Relaxed surfaces of MgBeTe2 (I-42d)

Miller indices refer to the conventional cell with roughly a = 6.1 Å, c = 11.6 Å. A slab's termination, or an adsorbate's site, needn't be the most stable one. Unless it was free, the lattice is the bulk crystal's, which may come from another functional.

A (114) slab (10 Be, 10 Mg and 20 Te atoms), relaxed in r2SCAN+rVV10 with the first 12 atoms held:
40
Lattice="8.6699 0 0 4.335 10.453 0 0 0 26.6416" pbc="T T F"
Te 4.526 6.034 12.003
Mg 4.335 3.262 12.11
Be 8.67 3.262 12.11
Te 8.479 5.717 12.217
Te 10.646 9.462 13.214
Be 6.502 6.691 13.321
Mg 10.837 6.691 13.321
Te 6.694 9.146 13.428
Te 8.861 2.438 14.425
Mg 4.335 10.12 14.532
Be 8.67 10.12 14.532
Te 4.144 2.121 14.638
Te 8.924 2.941 6.96
Te 6.307 6.469 8.214
Te 11.057 6.014 8.394
Mg 6.932 3.938 8.569
Be 1.656 3.849 8.662
Mg 8.665 1.199 8.935
Te 8.944 9.746 9.413
Be 4.365 6.704 9.623
Mg 8.7 6.985 9.602
Te 4.176 9.205 9.919
Te 1.967 2.566 10.743
Mg 6.672 10.107 10.848
Te 6.707 2.303 10.901
Be 10.784 10.169 10.88
Te 6.392 5.857 15.63
Be 2.188 3.088 15.8
Mg 6.484 3.052 15.886
Te 10.986 5.589 15.852
Be 4.322 6.686 16.377
Te 8.912 9.212 16.839
Te 4.262 8.961 17.167
Mg 8.681 6.412 17.288
Be 10.94 10.249 17.574
Mg 6.591 10.41 17.696
Te 2.117 2.565 18.164
Te 6.541 1.949 18.415
Be 8.552 3.252 18.732
Te 8.169 5.337 19.628
